Relaxed point defects in DyCuW2O8 (P-1)

Each is one defect in a periodic cell, named by the atoms that it adds and removes. Nearby atoms may have rearranged, and its site needn't be the most stable one. Unless it was free, the lattice is the bulk crystal's, which may come from another functional.

Nb in place of one W atom (Cu6Dy6NbO48W11, charge -1), loosely relaxed in HSE06:
72
Lattice="9.9971 0.0322 -0.0165 2.7984 7.7977 -5.6163 2.2438 1.0096 11.1405" pbc="T T T"
O 11.098 5.076 -2.983
O 6.147 5.083 -2.916
Cu 5.232 6.681 -2.822
Cu 10.46 6.806 -2.501
W 5.112 3.402 -1.894
W 10.149 3.441 -1.851
O 3.545 4.562 -1.89
O 8.563 4.594 -1.862
O 4.483 1.885 -1.243
O 9.534 1.928 -1.179
O 12.052 7.328 -1.227
O 7.132 7.468 -1.22
O 5.755 4.216 -0.444
O 10.855 4.27 -0.45
Dy 7.519 5.555 -0.079
Dy 4.978 0.024 0.004
Dy 2.678 5.528 -0.005
Dy 0.107 0.011 0.083
O 1.867 1.369 0.344
O 4.496 6.831 0.336
O 6.736 1.344 0.376
O 9.36 6.792 0.399
O 8.078 3.68 1.109
O 3.171 3.64 1.211
O 4.065 0.956 1.845
O 8.998 0.996 1.755
W 2.481 2.121 1.841
W 7.46 2.162 1.786
O 6.674 6.489 1.829
O 11.649 6.491 1.809
W 10.069 7.628 1.794
W 5.102 7.674 1.788
O 13.539 8.369 2.527
O 5.907 2.811 2.602
O 10.99 2.877 2.644
O 8.553 8.33 2.625
Cu 4.937 4.383 2.663
O 1.496 0.466 2.803
Cu 9.986 4.407 2.784
O 4.092 6.021 2.848
O 6.492 0.478 2.897
O 9.1 6.016 2.941
Nb 9.921 1.139 3.739
W 4.99 1.178 3.722
O 3.395 2.322 3.726
O 8.313 2.381 3.664
W 7.547 6.69 3.717
W 12.582 6.752 3.689
O 5.97 7.865 3.675
O 10.993 7.884 3.679
O 6.931 5.184 4.396
O 11.956 5.255 4.388
O 5.68 2.004 5.137
O 8.179 7.551 5.145
O 13.299 7.604 5.065
O 10.562 2.018 5.221
Dy 12.332 3.285 5.489
Dy 7.509 3.259 5.557
O 9.26 4.632 5.943
O 4.181 4.527 5.955
O 7.901 1.337 6.729
O 2.945 1.384 6.744
O 5.51 6.865 6.688
O 10.541 6.941 6.712
O 6.468 4.22 7.371
O 11.474 4.244 7.398
W 4.861 5.361 7.361
W 9.927 5.433 7.383
Cu 4.833 2.129 8.345
Cu 9.818 2.162 8.254
O 8.891 3.748 8.419
O 3.916 3.727 8.476

Nb in place of one W atom (Cu6Dy6NbO48W11, atomic moments summing to 1 μB), loosely relaxed in HSE06:
72
Lattice="9.9971 0.0322 -0.0165 2.7984 7.7977 -5.6163 2.2438 1.0096 11.1405" pbc="T T T"
Dy 2.881 7.801 -5.577
O 11.1 5.114 -2.963
O 6.165 5.097 -2.9
Cu 5.233 6.681 -2.817
Cu 10.427 6.764 -2.535
W 5.134 3.424 -1.872
O 3.56 4.569 -1.887
O 8.614 4.667 -1.86
W 10.155 3.453 -1.84
O 11.908 7.281 -1.347
O 4.49 1.901 -1.25
O 9.525 1.944 -1.172
O 7.163 7.472 -1.212
O 5.76 4.225 -0.413
O 10.857 4.279 -0.437
Dy 2.682 5.526 0.005
Dy 7.543 5.55 -0.042
O 1.863 1.349 0.341
O 4.459 6.871 0.316
O 6.718 1.318 0.383
O 9.375 6.815 0.376
O 8.084 3.645 1.104
O 3.149 3.627 1.219
O 8.968 0.929 1.754
W 2.476 2.095 1.834
W 7.457 2.129 1.781
O 6.657 6.494 1.813
O 11.648 6.503 1.794
W 10.069 7.644 1.787
W 5.088 7.683 1.781
O 4.068 0.953 1.856
O 13.536 8.375 2.541
O 5.91 2.776 2.617
O 10.968 2.841 2.647
Cu 4.945 4.367 2.646
O 8.551 8.338 2.628
O 1.499 0.458 2.82
Cu 9.991 4.402 2.752
O 4.084 6.009 2.823
O 6.537 0.447 2.938
O 9.09 6.008 2.906
Nb 9.92 1.136 3.725
O 8.335 2.381 3.652
W 7.544 6.681 3.698
W 12.577 6.737 3.678
O 5.968 7.857 3.666
O 10.989 7.872 3.674
W 4.975 1.199 3.75
O 3.389 2.307 3.751
O 6.93 5.171 4.374
O 11.951 5.237 4.372
O 8.175 7.522 5.139
O 13.291 7.577 5.064
O 5.686 2.006 5.153
O 10.554 1.971 5.225
Dy 7.542 3.273 5.538
Dy 12.303 3.293 5.506
O 4.185 4.528 5.966
O 9.287 4.657 5.952
O 7.906 1.355 6.733
O 5.49 6.87 6.702
O 2.938 1.398 6.751
O 10.595 6.979 6.764
O 6.498 4.249 7.359
O 11.483 4.264 7.418
W 4.899 5.344 7.358
W 9.944 5.459 7.398
Cu 9.81 2.168 8.281
Cu 4.83 2.143 8.355
O 8.926 3.78 8.447
O 3.926 3.759 8.481
Dy 7.189 1.027 11.118
